Relaxed structures: Mg3Bi on amorphous SiO2

The learned potential PET-MAD made the oxide and the electrode by melting and quenching. DFT then relaxed the atoms toward forces of 0.1 eV/Å.

A periodic stack of oxide and electrode (Bi12Mg34O68Si34), relaxed in r2SCAN:
148
Lattice="10.5 0 0 0 10.5 0 0 0 26.0821" pbc="T T T"
Si 5.43 1.735 0.035
O 1.87 3.913 0.001
Si 2.254 8.016 0.166
O 6.554 8.325 0.237
O 9.063 9.398 0.222
O 4.011 2.433 0.324
O 1.778 6.463 0.306
Si 5.09 9.09 0.387
O 8.312 3.867 0.609
Si 7.961 8.578 1.048
Si 2.839 3.24 1.084
O 6.49 2.047 1.211
O 1.896 8.96 1.438
O 8.756 7.274 1.669
Si 7.84 2.754 1.762
O 1.856 2.267 1.911
O 4.778 9.232 1.965
O 8.956 1.609 2.122
O 3.517 4.285 2.138
O 7.461 9.417 2.33
Si 1.642 9.54 2.945
O 0.055 10.023 2.938
Si 5.977 9.433 2.993
O 7.451 3.402 3.218
Si 9.095 6.885 3.196
Si 9.638 0.818 3.399
O 2.414 0.376 3.505
Si 1.799 1.902 3.489
O 10.35 5.858 3.608
O 5.909 0.355 3.729
Si 3.611 4.287 3.765
O 7.771 6.287 3.912
O 2.23 8.326 3.879
O 0.263 1.837 4.025
O 5.852 8.19 3.994
O 2.609 3.083 4.276
O 5.088 3.886 4.272
O 3.282 5.799 4.287
O 9.672 7.98 4.332
O 8.485 0.441 4.508
Si 6.6 3.44 4.612
Si 2.842 7.236 4.925
Si 6.918 0.511 5.002
Si 10.472 6.717 5.049
O 6.643 2.04 5.467
Si 7.73 6.022 5.525
Si 5.723 8.256 5.6
O 7.217 4.509 5.67
O 1.423 6.85 5.741
O 4.106 7.867 5.792
O 6.413 9.744 5.967
O 9.325 6.099 6.111
O 6.708 7.094 6.208
Mg 10.293 5.668 8.256
Bi 4.347 0.061 8.688
Mg 5.104 2.742 8.705
Bi 9.816 8.454 9.09
Bi 8.152 3.51 9.271
Bi 2.865 4.721 9.367
Mg 7.227 10.019 9.532
Mg 1.912 9.486 9.736
Mg 9.772 1.002 10.253
Mg 2.58 1.846 10.641
Mg 5.797 4.736 10.61
Mg 0.388 3.869 10.671
Mg 8.677 6.184 10.772
Mg 3.526 6.889 11.328
Mg 4.941 0.18 11.541
Bi 6.377 7.913 11.569
Mg 10.251 8.637 12.044
Mg 8.453 3.255 12.231
Mg 3.22 4.161 12.523
Mg 7.939 0.017 12.588
Bi 2.554 9.394 12.8
Mg 0.276 1.282 13.011
Mg 5.822 2.454 13.221
Bi 10.34 5.586 13.215
Mg 5.595 5.634 13.263
Mg 8.126 7.51 13.902
Mg 3.015 1.688 14.087
Mg 2.929 6.65 14.234
Mg 5.438 9.185 14.198
Mg 7.831 4.513 14.893
Mg 8.223 1.618 14.961
Mg 9.84 9.521 14.978
Mg 4.483 3.978 15.433
Mg 1.4 4.151 15.383
Mg 2.622 9.675 15.924
Bi 5.286 0.988 16.017
Bi 5.933 6.595 15.972
Mg 0.595 1.334 16.106
Mg 9.535 6.508 16.555
Bi 1.921 6.917 16.861
Bi 9.374 3.458 17.156
Mg 3.079 2.303 17.398
Mg 7.932 1.048 17.952
Mg 3.986 5.282 17.979
Bi 7.957 8.663 18.019
Mg 0.412 9.136 18.002
O 0.895 8.992 19.814
O 3.408 10.277 19.818
O 7.766 0.929 20.028
O 3.312 2.556 20.049
O 4.577 5.069 20.058
O 4.95 7.808 20.178
Si 8.28 9.737 20.42
Si 4.535 9.366 20.589
O 5.605 0.106 20.724
Si 2.916 1.088 20.712
O 5.807 2.796 20.735
Si 4.379 3.565 20.815
O 1.341 0.913 20.919
Si 6.561 1.387 21.03
Si 4.891 6.414 21.059
Si 0.635 9.905 21.052
O 9.561 10.175 21.313
O 7.277 9.042 21.577
O 6.184 5.923 21.972
O 3.614 6.446 22.063
O 3.957 9.082 22.079
O 3.721 1.144 22.152
O 3.814 3.913 22.3
O 7.242 1.566 22.499
O 1.198 9.305 22.466
Si 6.875 9.094 23.144
Si 4.094 10.345 23.082
Si 3.548 5.272 23.193
O 5.673 10.188 23.513
Si 6.273 6.12 23.646
O 6.246 7.724 23.704
O 8.297 9.302 23.867
Si 7.463 2.079 24.019
O 8.45 3.362 24.047
O 2.136 5.336 23.974
Si 1.405 9.716 23.99
O 4.856 5.476 24.17
O 2.906 10.368 24.192
O 0.128 0.097 24.5
O 7.515 5.603 24.595
O 6.018 2.347 24.721
O 1.405 8.425 24.944
Si 9.108 10.216 24.908
O 8.222 1.052 25.014
Si 8.633 4.511 25.184
O 10.169 5.12 25.195
Si 1.307 5.247 25.393
O 3.857 8.206 25.901
O 5.208 0.132 25.991

A periodic stack of oxide and electrode (Bi12Mg34O68Si34), relaxed in r2SCAN:
148
Lattice="10.5 0 0 0 10.5 0 0 0 26.9007" pbc="T T T"
O 3.772 0.326 0.057
O 1.408 6.155 0.228
O 2.839 3.933 0.588
O 5.434 8.925 0.902
Si 6.842 8.162 1.059
O 10.222 8.002 1.284
Si 4.393 10.078 1.329
O 7.978 9.234 1.445
Si 0.625 6.685 1.564
O 1.757 1.777 1.936
Si 2.614 3.181 2.03
O 3.149 9.292 2.009
O 10.115 0.101 2.068
O 10.207 5.451 2.105
O 5.158 0.66 2.249
Si 9.427 9.133 2.157
O 6.691 7.028 2.255
Si 0.386 1.36 2.746
O 1.647 7.196 2.724
O 10.048 2.775 2.82
O 4.012 2.903 2.768
O 1.765 4.168 2.985
O 4.176 7.025 3.021
Si 0.155 4.268 3.141
Si 2.936 8.085 3.063
Si 4.867 1.706 3.452
Si 5.675 7.372 3.472
O 9.217 8.621 3.686
O 5.877 8.971 3.824
O 6.2 2.394 4.066
O 0.722 0.84 4.245
O 2.883 8.82 4.501
O 4.009 0.874 4.572
O 10.325 4.745 4.629
O 7.721 4.644 4.809
O 5.849 7.006 5.127
Si 6.943 3.242 5.262
Si 9.079 8.461 5.303
Si 6.066 8.695 5.447
Si 3.475 10.063 5.379
Si 9.084 5.212 5.551
O 9.159 6.859 5.675
Si 0.623 0.34 5.784
O 7.6 8.969 5.847
O 8.11 2.267 5.858
O 10.199 9.482 5.92
O 4.814 9.45 6.166
O 2.177 0.026 6.26
O 5.853 3.721 6.341
O 0.062 1.59 6.697
Mg 5.308 5.609 6.811
O 9.224 4.376 6.972
Si 9.079 2.519 7.195
Mg 4.857 2.87 7.802
Bi 2.616 4.619 7.977
Mg 1.143 2.246 8.425
Mg 9.066 4.961 9.085
Bi 6.459 6.411 9.416
Bi 6.129 1.167 9.691
Mg 8.886 2.127 10.01
Mg 3.497 2.182 10.537
Mg 3.6 5.487 10.557
Bi 0.847 0.617 10.804
Mg 6.096 8.958 10.84
Mg 6.618 3.897 11.145
Bi 0.17 6.174 11.279
Mg 0.862 3.363 12.014
Mg 8.154 7.236 12.378
Bi 3.582 8.402 12.494
Mg 8.707 10.164 12.565
Mg 5.833 1.247 12.688
Mg 5.339 6.137 13.003
Mg 3.904 3.526 13.123
Mg 2.639 0.753 13.197
Mg 0.53 8.472 13.23
Bi 8.772 2.493 13.267
Mg 2.247 5.958 13.349
Mg 6.194 9.001 13.855
Mg 9.604 5.221 13.983
Mg 6.552 3.807 14.375
Mg 0.216 0.731 15.044
Bi 1.522 3.58 15.257
Mg 2.665 9.103 15.293
Mg 7.452 0.836 15.392
Mg 7.094 6.525 15.419
Mg 4.501 1.305 15.522
Mg 9.125 8.6 15.473
Mg 4.097 5.258 15.87
Mg 0.954 6.517 16.05
Mg 5.682 8.942 16.726
Bi 6.287 3.358 17.247
Mg 9.555 3.188 17.364
Bi 9.07 0.221 17.74
Bi 8.958 6.119 17.746
Bi 3.247 7.532 17.711
Mg 0.279 8.417 18.273
Mg 5.979 6.165 18.36
Mg 6.124 0.789 18.496
O 0.184 3.238 19.371
O 2.597 2.221 20.138
Si 1 2.212 20.446
O 5.11 1.053 20.477
O 6.124 5.789 20.481
O 0.502 0.687 20.67
Si 10.273 4.271 20.668
O 0.13 8.435 20.667
O 8.662 4.279 20.838
Si 3.992 2.264 20.929
O 4.634 3.721 21.037
O 0.334 5.768 21.039
Si 7.628 5.469 21.219
O 8.46 6.841 21.404
Si 10.068 7.115 21.519
Si 0.309 9.848 21.552
O 0.591 3.232 21.668
Si 5.324 4.984 21.764
Si 4.969 0.389 22.026
O 4.251 9.447 22.146
O 3.875 1.572 22.417
O 9.427 9.863 22.434
O 6.781 4.83 22.503
O 1.622 9.657 22.486
O 4.259 5.601 22.792
O 6.318 0.472 22.904
O 10.254 7.547 23.105
Si 2.999 9.193 23.188
O 2.953 7.647 23.649
Si 9.303 8.77 23.673
O 0.032 1.763 24.041
O 7.878 8.062 23.997
Si 3.953 6.469 24.146
Si 6.454 0.573 24.539
O 3.313 10.069 24.497
O 5.372 7.131 24.611
O 7.939 1.138 24.909
O 9.743 9.723 24.933
Si 9.55 0.858 25.046
O 5.165 1.429 25.053
Si 6.641 8.038 25.06
O 6.23 9.602 25.175
O 2.465 1.872 25.32
Si 0.92 2.349 25.332
O 3.225 5.558 25.297
Si 3.682 0.823 25.443
O 1.043 3.957 25.593
O 10.357 1.524 26.343
Si 2.145 4.911 26.368
O 7.143 7.499 26.508

A periodic stack of oxide and electrode (Bi12Mg34O68Si34), relaxed in r2SCAN:
148
Lattice="10.5 0 0 0 10.5 0 0 0 27.2403" pbc="T T T"
Si 2.712 5.458 0.145
Si 1.092 9.705 0.278
O 0.227 2.284 0.387
O 1.147 5.61 0.587
Si 10.472 6.735 0.639
O 0.553 8.228 0.554
O 6.34 8.653 1.109
O 3.517 4.558 1.25
Si 3.664 2.923 1.297
O 1.022 0.111 1.62
Si 0.838 1.723 1.795
O 2.3 2.381 1.994
O 9.601 6.707 1.991
O 4.92 2.31 2.113
O 6.866 0.427 2.436
Si 6.656 9.294 2.552
O 10.305 2.056 2.998
Si 5.984 1.627 3.137
O 8.021 8.562 3.157
Si 9.146 7.375 3.386
O 5.248 9.066 3.369
O 6.813 2.872 3.784
O 2.87 0.16 4.183
O 8.475 6.174 4.234
O 0.028 7.693 4.248
O 5.313 0.858 4.406
Si 4.388 10.006 4.404
Si 10.109 2.434 4.573
O 10.179 4.069 4.697
O 4.418 4.859 5.105
O 0.836 1.678 5.304
O 8.664 2.036 5.276
Si 7.314 3.011 5.34
Si 9.183 5.205 5.311
Si 2.35 1.116 5.426
O 2.028 5.997 5.399
O 3.368 2.377 5.472
Si 0.837 7.112 5.569
O 4.177 9.138 5.728
O 7.92 4.408 5.933
Si 4.41 3.471 5.991
O 5.92 2.871 6.226
Si 3.45 5.695 6.173
O 10.103 6.178 6.324
O 1.518 8.357 6.316
O 2.48 0.256 6.808
Si 2.98 9.01 6.91
O 3.917 6.934 7.018
O 3.544 4.287 7.197
Mg 9.893 5.807 8.698
Mg 3.082 0.38 8.833
Mg 4.36 7.649 8.817
Mg 3.279 3.997 9.209
Mg 5.599 2.213 9.878
Mg 7.342 7.893 9.876
Mg 0.356 1.279 10.05
Bi 5.998 5.143 9.989
Bi 1.986 6.5 10.1
Mg 8.52 3.719 10.443
Bi 7.976 0.769 10.632
Mg 5.247 9.842 10.772
Mg 0.981 3.958 11.109
Mg 2.075 9.242 11.347
Mg 9.817 7.079 11.392
Mg 3.025 1.666 11.51
Mg 4.372 4.248 12.536
Mg 7.03 6.293 12.475
Mg 6.218 1.782 12.778
Mg 9.889 1.459 12.945
Mg 7.701 9.249 12.95
Mg 1.944 6.268 13.123
Bi 9.554 4.746 13.318
Bi 4.252 9.975 13.567
Bi 0.13 8.698 13.707
Mg 1.813 3.261 13.977
Bi 4.792 6.815 14.235
Mg 1.536 0.472 14.897
Mg 6.642 4.025 14.873
Bi 7.758 0.986 15.209
Mg 4.404 1.926 15.179
Mg 9.833 3.019 15.704
Mg 9.426 6.702 15.8
Mg 2.378 7.916 15.822
Mg 3.797 4.695 15.974
Mg 6.048 9.183 15.974
Mg 2.037 2.508 17.036
Bi 1.36 5.604 17.292
Mg 9.742 0.372 17.432
Bi 7.748 4.76 17.467
Bi 2.36 10.09 17.718
Mg 5.849 2.642 17.82
Bi 7.85 8.137 18.01
Mg 10.093 3.57 18.492
Mg 0.31 8.052 18.578
Mg 5.241 10.206 18.859
O 5.854 1.583 19.499
Si 9.4 1.074 19.984
O 10.073 2.703 20.335
O 0.009 0.094 20.806
O 0.378 7.819 20.778
O 8.052 1.132 20.977
Si 6.441 1.287 20.969
O 0.695 4.997 21.062
O 5.684 10.306 21.25
Si 10.447 3.619 21.607
Si 0.755 6.486 21.729
Si 0.103 9.252 21.669
O 6.016 2.234 22.254
O 9.155 9.039 22.329
O 2.202 6.815 22.388
O 9.147 4.12 22.469
O 0.873 2.784 22.649
O 4.026 8.694 22.624
O 1.365 9.256 22.712
Si 5.305 9.668 22.721
O 10.136 6.493 22.904
Si 2.564 8.22 23.145
O 6.638 8.894 23.247
Si 9.522 5.186 23.648
Si 8.209 9.178 23.609
O 4.888 0.413 23.689
Si 5.491 1.933 23.772
O 8.341 0.172 24.204
Si 0.738 2.988 24.259
O 4.465 3.047 24.354
O 0.258 4.529 24.494
O 8.263 5.598 24.558
O 8.752 8.163 24.735
O 2.594 8.02 24.755
O 6.605 1.904 24.945
O 10.121 2.08 24.957
O 2.077 2.525 24.992
Si 7.544 0.729 25.507
Si 3.411 3.198 25.577
Si 8.35 6.861 25.585
O 3.012 4.726 25.956
O 4.815 8.582 26.04
Si 3.271 8.255 26.216
O 6.866 9.945 26.17
O 6.965 7.2 26.318
Si 10.042 1.435 26.429
O 0.194 10.45 26.398
O 9.497 6.476 26.634
O 8.458 1.34 26.685
Si 6.249 8.592 26.748
O 3.826 2.458 26.97
O 2.594 9.526 26.954
O 3.22 6.97 27.197

A periodic stack of oxide and electrode (Bi12Mg34O68Si34), relaxed in r2SCAN:
148
Lattice="10.5 0 0 0 10.5 0 0 0 26.2319" pbc="T T T"
Si 1.655 2.377 0.029
O 3.696 8.88 0.187
Si 7.581 4.139 0.338
O 6.256 5.067 0.472
O 0.299 2.885 0.792
Si 4.75 5.508 0.881
O 8.514 9.169 0.858
O 8.899 4.819 0.992
O 2.85 2.271 1.099
O 7.369 2.789 1.234
O 0.902 5.399 1.405
Si 10.295 4.227 1.535
O 4.703 6.944 1.667
Si 3.645 8.183 1.654
O 4.163 4.414 1.924
O 2.156 7.648 1.977
Si 3.799 2.876 2.236
O 5.16 2.002 2.312
O 10.028 7.462 2.323
Si 9.202 8.856 2.263
Si 0.955 6.685 2.392
Si 6.688 2.404 2.638
O 3.959 9.279 2.81
O 10.205 10.028 2.757
O 10.148 3.94 3.152
O 7.948 8.852 3.322
O 7.553 1.213 3.389
O 3.026 2.813 3.661
O 6.669 3.63 3.73
O 1.168 5.998 3.874
O 7.384 6.324 3.858
O 1.139 1.058 4.245
Si 7.093 7.88 4.242
Si 4.433 9.503 4.334
Si 0.253 10.193 4.281
Si 0.279 4.748 4.412
O 5.028 0.498 4.559
O 5.621 8.392 4.565
Si 2.008 2.293 4.783
Si 8.139 1.103 4.894
O 0.732 8.873 4.969
O 9.393 0.13 5.178
Si 6.932 3.494 5.33
O 1.144 3.638 5.276
O 9.6 5.427 5.312
Si 8.107 6.005 5.311
O 8.311 2.605 5.466
O 3.296 9.468 5.499
O 7.909 7.63 5.744
O 7.115 0.32 5.965
Si 5.582 0.994 6.012
O 5.739 2.608 5.97
O 7.151 4.924 6.047
O 2.736 1.838 6.174
Mg 1.799 8.262 6.465
Mg 8.543 9.352 6.716
Si 3.017 0.157 6.879
O 4.656 0.434 7.179
Mg 2.436 3.668 7.387
Bi 3.454 6.275 7.994
Bi 10.081 8.637 8.878
Bi 6.804 2.124 9.386
Mg 5.896 5.083 9.531
Bi 1.001 3.029 9.775
Mg 9.613 0.96 9.858
Mg 8.243 6.858 10.327
Mg 2.06 6.027 10.54
Mg 3.938 2.915 10.572
Mg 8.811 3.859 10.659
Mg 7.444 9.7 10.747
Mg 4.782 0.186 10.877
Mg 1.905 0.859 11.427
Mg 5.461 7.646 11.38
Mg 0.2 8.723 11.795
Mg 6.702 2.125 12.264
Bi 3.029 8.918 12.534
Bi 4.007 5.11 12.574
Mg 7.012 5.261 12.575
Bi 10.136 5.93 12.668
Mg 1.484 3.546 12.901
Bi 9.109 0.322 12.977
Mg 7.989 7.996 13.268
Mg 3.936 1.778 13.458
Mg 5.796 9.977 13.545
Mg 9.038 3.305 13.817
Mg 1.249 0.792 14.373
Mg 5.098 7.044 14.511
Mg 6.127 3.595 14.995
Mg 8.206 5.911 15.486
Mg 10.074 8.391 15.647
Mg 8.182 1.232 15.862
Mg 0.697 3.568 16.104
Bi 5.293 0.713 16.18
Mg 6.929 8.716 16.15
Bi 3.677 3.871 16.597
Mg 2.374 6.398 16.798
Bi 0.229 0.417 17.056
Mg 3.942 8.896 17.247
Mg 5.523 6.08 17.334
Bi 10.186 6.059 17.626
O 6.62 5.136 18.507
Mg 0.813 8.543 18.722
Mg 2.496 0.61 19.087
Si 3.822 2.903 19.229
O 2.362 3.388 19.94
Si 6.504 4.394 19.892
O 7.664 3.238 20.097
O 5.044 3.649 20.053
O 1.147 1.088 20.63
O 0.283 9.127 20.64
O 10.277 3.388 20.656
Si 1.246 2.733 20.895
O 9.118 1.1 20.986
Si 8.84 2.696 21.044
O 6.674 5.501 21.117
O 8.78 7.194 21.144
Si 10.361 0.175 21.558
Si 9.898 8.199 21.738
Si 7.569 6.488 22.004
O 1.677 2.989 22.428
O 9.349 9.542 22.425
O 8.456 3.084 22.579
O 6.739 7.731 22.667
O 0.315 7.347 22.789
O 0.57 0.686 22.99
O 8.229 5.657 23.23
O 2.448 5.192 23.437
Si 1.435 3.949 23.672
Si 8.758 4.202 23.689
O 10.366 4.291 23.914
O 4.994 9.507 23.928
Si 6.379 8.582 23.981
O 3.387 7.498 24.1
Si 0.478 7.724 24.367
Si 0.643 0.129 24.496
O 1.261 9.137 24.485
O 7.501 9.509 24.621
Si 2.755 6.147 24.689
O 7.951 3.795 25.044
Si 4.325 8.449 24.987
O 1.998 3.412 25.09
O 9.534 7.912 25.071
O 1.284 6.611 25.219
O 5.754 7.631 25.188
O 9.712 0.098 25.25
O 1.557 0.963 25.525
Si 8.81 9.299 25.502
O 3.73 5.581 25.852

A periodic stack of oxide and electrode (Bi12Mg34O68Si34), relaxed in r2SCAN:
148
Lattice="10.5 0 0 0 10.5 0 0 0 26.561" pbc="T T T"
Si 1.072 6.361 0.211
O 1.756 2.068 0.28
Si 0.799 3.392 0.482
O 7.59 10.154 0.63
O 5.01 8.418 0.742
O 1.269 4.883 0.867
O 1.288 10.011 0.866
Si 5.887 5.427 1.346
O 0.73 7.466 1.345
O 7.147 6.524 1.448
O 10.203 3.013 1.621
O 4.455 6.104 1.684
Si 1.413 8.807 1.97
Si 4.396 7.707 2.062
Si 7.841 10.413 2.193
O 2.936 8.354 2.318
O 9.37 0.417 2.369
O 6.745 1.034 2.648
O 6.51 4.569 2.616
O 9.193 5.17 2.668
Si 7.7 5.718 2.784
Si 9.876 3.755 3.026
O 7.654 9.097 3.124
O 0.671 9.337 3.326
O 5.313 7.887 3.381
Si 10.388 0.241 3.636
O 1.013 1.407 3.831
O 0.748 3.986 3.857
Si 5.972 1.185 4.049
O 8.867 2.894 3.964
O 4.652 2.103 4.143
O 7.578 6.661 4.071
Si 6.787 8.086 4.054
O 5.516 10.244 4.599
Si 1.153 2.73 4.815
O 9.378 0.408 4.932
O 7.031 1.765 5.186
Si 8.877 1.954 5.333
O 2.602 3.048 5.445
Si 3.813 1.951 5.563
O 6.734 8.407 5.669
O 3.136 0.568 5.871
O 10.447 2.558 5.919
Si 5.459 9.501 6.104
O 4.995 2.293 6.75
O 8.338 2.142 6.921
O 6.566 0.006 7.006
Si 6.64 1.691 7.011
Mg 3.009 9.671 7.144
Mg 7.946 9.019 7.473
Mg 9.927 2.894 7.918
Bi 1.885 7.134 8.019
Mg 9.671 6.125 8.509
Mg 4.307 2.949 8.752
Bi 1.836 1.36 9.061
Mg 0.239 9.428 9.064
Mg 1.647 4.313 9.514
Mg 4.215 6.098 9.715
Bi 7.069 7.173 9.717
Bi 6.884 1.982 9.751
Mg 8.143 4.439 10.604
Mg 8.17 9.854 10.721
Mg 1.451 7.118 10.905
Mg 5.128 0.102 11.142
Mg 10.179 1.823 11.155
Mg 2.689 1.967 11.821
Bi 0.224 4.776 12.227
Mg 5.505 3.091 12.319
Mg 3.152 5.092 12.271
Bi 0.437 9.353 12.342
Mg 6.066 6.055 12.413
Mg 8.95 7.163 12.37
Mg 3.599 8.278 12.738
Mg 7.787 1.143 13.267
Mg 6.476 8.946 13.261
Mg 8.37 4.165 13.785
Mg 0.619 1.411 13.966
Mg 4.851 0.738 14.078
Mg 3.218 3.156 14.671
Bi 4.13 6.106 14.923
Mg 1.367 8.234 15.025
Mg 7.192 6.657 15.111
Mg 6.081 3.535 15.467
Bi 2.58 0.47 15.95
Bi 9.048 2.024 15.877
Mg 4.738 8.86 15.938
Mg 7.7 9.772 16.064
Bi 9.539 7.459 16.67
Mg 8.368 4.684 17.233
Mg 4.33 1.448 17.969
Mg 7.321 1.656 18.204
Bi 5.638 3.973 18.316
Bi 5.968 9.639 18.634
Mg 8.425 8.376 19.122
O 9.279 4.648 19.166
O 1.194 3.223 19.628
O 1.174 5.971 19.597
Si 0.343 4.587 19.845
O 2.389 0.802 20.621
O 2.415 8.428 20.642
Si 8.631 4.971 20.726
O 8.597 6.631 20.829
Si 1.865 6.867 20.818
Si 1.483 2.172 20.87
O 9.469 8.968 20.899
O 10.479 1.443 21.044
O 10.102 4.541 21.343
O 7.358 4.323 21.437
O 2.983 5.816 21.354
Si 2.293 9.869 21.464
Si 9.961 10.471 21.579
O 0.618 7.055 21.834
Si 9.593 7.534 21.802
O 2.225 3.207 21.965
O 4.75 3.956 22.166
O 0.825 9.89 22.227
O 8.577 0.236 22.328
Si 3.222 4.508 22.317
Si 6.308 3.679 22.533
O 6.675 2.091 22.701
O 3.276 10.024 22.737
O 9.102 7.424 23.323
Si 7.925 1.291 23.356
O 9.115 2.333 23.739
O 2.986 5.225 23.791
O 6.577 4.374 23.951
O 2.391 7.963 23.969
Si 2.799 9.544 24.226
Si 3.117 6.633 24.616
O 7.605 0.46 24.702
O 1.696 0.033 24.916
O 4.666 7.035 24.906
Si 9.144 7.141 24.946
O 6.541 8.711 25.21
O 4.065 9.591 25.213
Si 9.424 2.549 25.313
O 8.029 6.016 25.291
Si 7.209 4.619 25.407
O 9.012 8.653 25.548
O 0.127 3.586 25.566
O 0.009 6.522 25.554
Si 5.059 8.41 25.694
Si 7.743 9.663 25.68
O 8.09 3.318 25.88
O 10.013 1.126 25.95
O 2.518 6.579 26.107
Si 1.075 0.658 26.301
O 5.973 4.726 26.462

A periodic stack of oxide and electrode (Bi12Mg34O68Si34), relaxed in r2SCAN:
148
Lattice="10.5 0 0 0 10.5 0 0 0 24.8919" pbc="T T T"
Si 6.46 4.977 0.429
O 8.881 2.686 0.523
Si 3.747 6.072 0.54
O 2.866 4.72 0.828
O 5.305 9.764 0.758
Si 4.029 0.285 0.938
O 7.871 9.929 0.911
Si 0.201 7.254 0.969
O 0.538 5.672 1.111
O 5.229 5.766 1.066
O 9.079 7.338 1.075
O 0.82 2.962 1.324
O 2.715 9.905 1.286
O 3.221 7.313 1.403
O 7.668 5.029 1.52
Si 1.466 4.447 1.602
Si 9.841 2.401 1.786
O 4.158 1.393 2.131
Si 8.283 6.391 2.116
O 0.935 8.142 2.141
Si 2.513 8.555 2.125
O 9.698 0.812 2.233
Si 8.215 0.071 2.358
O 7.269 1.333 2.698
O 7.057 7.175 2.819
O 9.37 3.347 3.015
O 1.605 4.474 3.225
O 9.419 6.166 3.238
O 5.64 3.235 3.449
Si 4.424 2.09 3.583
O 3.242 8.874 3.569
O 7.911 9.493 3.588
Si 6.721 2.099 4.011
O 3.349 6.388 4.092
Si 7.166 8.123 4.111
O 3.047 2.563 4.297
O 5.437 1.181 4.561
Si 9.376 3.349 4.633
Si 1.824 3.598 4.58
Si 3.979 7.836 4.581
O 5.596 8.128 4.687
Si 9.536 6.315 4.826
O 7.988 2.503 4.98
O 0.413 2.845 5.001
O 0.588 6.755 5.15
O 8.248 7.375 5.216
O 9.213 4.807 5.346
Si 2.174 6.316 5.278
O 2.17 4.744 5.71
O 3.011 7.642 6.011
Mg 7.93 7.593 7.458
Mg 2.632 8.918 7.763
Bi 10.084 9.404 7.885
Mg 1.256 1.258 8.037
Bi 5.716 9.312 8.358
Mg 7.839 0.931 8.505
Mg 4.058 1.16 8.489
Mg 7.981 5.039 9.114
Bi 5.698 3.27 9.627
Bi 10.362 3.37 9.55
Mg 9.894 7.277 9.964
Bi 2.341 6.857 10.096
Mg 6.92 7.631 10.425
Mg 9.918 0.244 10.464
Mg 2.73 3.671 10.48
Mg 4.091 8.879 10.914
Bi 2.339 0.784 11.048
Mg 6.477 0.158 11.056
Mg 8.122 2.617 11.156
Mg 4.855 5.71 11.566
Mg 0.682 5.358 11.921
Mg 1.239 8.814 12.283
Mg 8.133 5.853 12.474
Mg 5.398 2.778 12.554
Bi 8.759 8.943 12.604
Mg 0.421 2.54 12.71
Mg 5.891 8.137 13.188
Mg 3.834 0.074 13.46
Mg 3.135 7.205 13.672
Mg 2.925 4.072 13.755
Bi 8.121 3.205 13.978
Mg 7.038 0.457 14.125
Mg 0.088 6.755 14.488
Mg 5.736 5.366 14.649
Bi 1.766 1.609 15.058
Mg 4.905 2.246 15.464
Mg 7.686 7.826 15.592
Mg 1.758 9.304 15.635
Mg 5.199 9.586 15.998
Bi 3.784 4.62 16.819
Bi 10.142 7.923 17.187
Mg 2.917 1.579 17.668
Mg 5.475 6.887 17.847
Mg 1.873 6.339 18.093
Bi 3.409 9.106 18.221
O 6.913 0.489 18.828
Si 6.109 9.529 19.095
O 9.311 1.599 19.335
Mg 8.107 7.749 19.278
O 1.769 1.794 19.511
O 6.564 6.492 19.465
Si 7.776 1.323 19.904
O 4.365 2.342 19.923
Si 0.177 1.854 20.136
O 7.007 2.743 20.139
O 1.436 5.678 20.091
Si 2.984 1.994 20.683
O 0.063 3.394 20.706
Si 5.573 3.08 20.785
O 5.834 9.617 20.771
O 5.319 4.664 20.854
Si 6.291 5.973 20.949
O 8.189 8.456 21.068
Si 1.281 4.346 21.157
O 7.868 0.56 21.344
O 0.332 0.721 21.258
O 2.523 3.357 21.439
Si 1.556 6.69 21.456
O 3.059 7.184 21.465
O 7.723 5.493 21.595
O 3.224 0.771 21.674
Si 7.221 9.556 21.67
O 0.565 7.907 21.752
O 5.558 7.046 21.961
O 5.387 2.514 22.313
O 1.202 5.389 22.408
Si 4.154 7.494 22.618
Si 0.189 0.467 22.84
O 7.802 2.77 23.027
O 3.911 9.06 23.034
Si 3.159 0.001 23.098
Si 8.323 5.704 23.078
Si 10.191 8.176 23.115
O 9.022 7.119 23.216
O 9.7 9.727 23.167
O 6.869 9.388 23.3
O 10.302 1.925 23.431
O 1.582 10.404 23.413
Si 6.33 2.498 23.621
O 9.412 4.564 23.554
Si 9.158 2.99 23.851
O 3.805 6.529 23.881
O 7.041 5.764 24.051
O 3.752 0.886 24.335
O 6.42 1.142 24.426
O 0.636 7.853 24.42
Si 6.642 10.097 24.739
O 5.934 3.558 24.779
